Relaxed crystal structures

Cs2Ag3InSe4 (P42/nnm), relaxed in r2SCAN+rVV10:
{"group": "P4_2/nnm", "origin": 1, "cell": {"a": 6.202, "c": 14.641}, "sites": [["In", "2a", 0, 0, 0], ["Ag", "2b", 0, 0, 0.5], ["Ag", "4c", 0, 0.5, 0], ["Cs", "4f", 0.75, 0.75, 0.75], ["Se", "8m", 0.2391, 0.2391, 0.1106]]}

Ag5InSe4 (P21), relaxed in r2SCAN+rVV10:
{"group": "P2_1", "cell": {"a": 8.394, "b": 6.966, "c": 7.753, "beta": 89.08}, "sites": [["In", "2a", 0.1647, 0.125, 0.1628], ["Ag", "2a", 0.6813, 0.1, 0.156], ["Ag", "2a", 0.9349, 0.5829, 0.3494], ["Ag", "2a", 0.4349, 0.4297, 0.3594], ["Ag", "2a", 0.5, 0.753, 0.13], ["Ag", "2a", 0.7636, 0.2475, 0.5021], ["Se", "2a", 0.2812, 0.9855, 0.8768], ["Se", "2a", 0.8006, 0.9936, 0.849], ["Se", "2a", 0.9379, -0.0213, 0.3483], ["Se", "2a", 0.4181, 0.0182, 0.3578]]}

AgAuIn2Se4 (Pc), relaxed in r2SCAN+rVV10:
{"group": "Pn", "cell": {"a": 8.678, "b": 7.251, "c": 6.895, "beta": 90.55}, "sites": [["In", "2a", 0.126, 0.8527, 0], ["In", "2a", 0.8768, 0.653, 0.4594], ["Ag", "2a", 0.6481, 0.8851, 0.0283], ["Au", "2a", 0.3622, 0.5482, 0.5778], ["Se", "2a", 0.1418, 0.7899, 0.3717], ["Se", "2a", 0.8777, 0.7091, 0.8483], ["Se", "2a", 0.6119, 0.8051, 0.3909], ["Se", "2a", 0.3872, 0.7045, 0.892]]}

Ag3Au2InSe4 (P21), relaxed in r2SCAN+rVV10:
{"group": "P2_1", "cell": {"a": 8.482, "b": 6.943, "c": 7.938, "beta": 86.65}, "sites": [["In", "2a", 0.1533, 0.125, 0.1618], ["Ag", "2a", 0.67, 0.127, 0.1251], ["Ag", "2a", 0.9645, 0.5729, 0.3647], ["Ag", "2a", 0.4522, 0.403, 0.3718], ["Au", "2a", 0.5624, 0.7507, 0.2059], ["Au", "2a", 0.7562, 0.2365, 0.4779], ["Se", "2a", 0.2449, 0.9946, 0.8667], ["Se", "2a", 0.771, 0.9807, 0.8312], ["Se", "2a", 0.9154, 0.9767, 0.3344], ["Se", "2a", 0.3892, -0.0108, 0.3511]]}

Ag3Au2In5Se10 (Cm), relaxed in r2SCAN+rVV10:
{"group": "Cm", "cell": {"a": 7.343, "b": 21.122, "c": 6.996, "beta": 89.2}, "sites": [["In", "2a", 0.092, 0, 0.01], ["In", "4b", 0.6187, 0.1016, -0.0215], ["In", "4b", 0.4154, 0.1998, 0.4697], ["Au", "4b", 0.2289, 0.2011, 0.0746], ["Ag", "2a", 0.5, 0, 0.4834], ["Ag", "4b", 0.9157, 0.0716, 0.5216], ["Se", "2a", 0.1546, 0, 0.3633], ["Se", "2a", 0.4406, 0, 0.8586], ["Se", "4b", 0.6188, 0.1075, 0.3497], ["Se", "4b", 0.9579, 0.104, 0.8754], ["Se", "4b", 0.072, 0.1909, 0.3845], ["Se", "4b", 0.4828, 0.2062, 0.8449]]}

Ag3Au2In5Se10 (P1), relaxed in r2SCAN+rVV10:
{"group": "P1", "cell": {"a": 7.207, "b": 11.445, "c": 7.001, "alpha": 90.16, "beta": 89.78, "gamma": 108.69}, "sites": [["In", "1a", 0.082, 0.994, 0.01], ["In", "1a", 0.6784, 0.1804, 1.0229], ["In", "1a", 0.488, 0.7903, 1.0325], ["In", "1a", 0.6203, 0.3796, 0.5139], ["In", "1a", 0.2384, 0.5857, 0.5155], ["Ag", "1a", 0.3338, 0.4225, 0.0558], ["Ag", "1a", 0.8808, 0.5818, 0.0294], ["Ag", "1a", 0.7592, 0.7527, 0.5331], ["Au", "1a", 0.3884, 0.0654, 0.4132], ["Au", "1a", 0.0288, 0.1051, 0.6093], ["Se", "1a", 0.0417, 0.9493, 0.3759], ["Se", "1a", 0.4224, -0.0153, 0.8691], ["Se", "1a", 0.7289, 0.1938, 0.3949], ["Se", "1a", 0.4571, 0.8001, 0.3993], ["Se", "1a", 0.0411, 0.206, 0.9187], ["Se", "1a", 0.8228, 0.7861, 0.9006], ["Se", "1a", 0.2725, 0.3753, 0.4158], ["Se", "1a", 0.8871, 0.5785, 0.4034], ["Se", "1a", 0.6294, 0.3782, 0.8881], ["Se", "1a", 0.2318, 0.5962, 0.8906]]}

Ag3Au2In5Se10 (P1), relaxed in r2SCAN+rVV10:
{"group": "P1", "cell": {"a": 5.999, "b": 7.362, "c": 13.368, "alpha": 89.85, "beta": 89.29, "gamma": 66.66}, "sites": [["Au", "1a", 0.028, 0.944, 0.944], ["In", "1a", 0.6541, 0.6902, -0.0086], ["In", "1a", 0.3519, 0.3019, 0.0915], ["Ag", "1a", -0.0098, 0.8852, 0.2134], ["Ag", "1a", 0.758, 0.5025, 0.3152], ["In", "1a", 0.4157, 0.1063, 0.3986], ["In", "1a", 0.159, 0.6869, 0.5093], ["Ag", "1a", 0.7958, 0.3202, 0.6427], ["Au", "1a", 0.4732, 1.0787, 0.6613], ["In", "1a", 0.2143, 0.5066, 0.7953], ["Se", "1a", 0.2836, 0.972, 0.0772], ["Se", "1a", -0.0604, 0.5726, 0.1447], ["Se", "1a", 0.6223, 0.2165, 0.2494], ["Se", "1a", 0.3345, 0.7959, 0.3512], ["Se", "1a", 0.0338, 0.3968, 0.4697], ["Se", "1a", 0.7699, 1.024, 0.5269], ["Se", "1a", 0.4199, 0.655, 0.6649], ["Se", "1a", 0.13, 0.1945, 0.7782], ["Se", "1a", 0.8041, 0.8155, 0.8341], ["Se", "1a", 0.5634, 0.3825, -0.0631]]}

Ag3Au2In5Se10 (C2), relaxed in r2SCAN+rVV10:
{"group": "C2", "cell": {"a": 5.515, "b": 6.253, "c": 31.387, "beta": 89.46}, "sites": [["Ag", "2a", 0, 0, 0], ["Ag", "4c", -0.0107, -0.0095, 0.2024], ["Au", "4c", -0.0016, 0.797, 0.4017], ["In", "4c", 0.4966, 0.005, 0.1012], ["In", "4c", 0.5042, 0.0227, 0.3035], ["In", "2b", 0, 0.0671, 0.5], ["Se", "4c", 0.7502, 0.2535, 0.0513], ["Se", "4c", 0.7375, 0.7496, 0.1511], ["Se", "4c", 0.7602, 0.2617, 0.2533], ["Se", "4c", 0.6791, 0.714, 0.3513], ["Se", "4c", 0.3194, -0.1212, 0.4518]]}
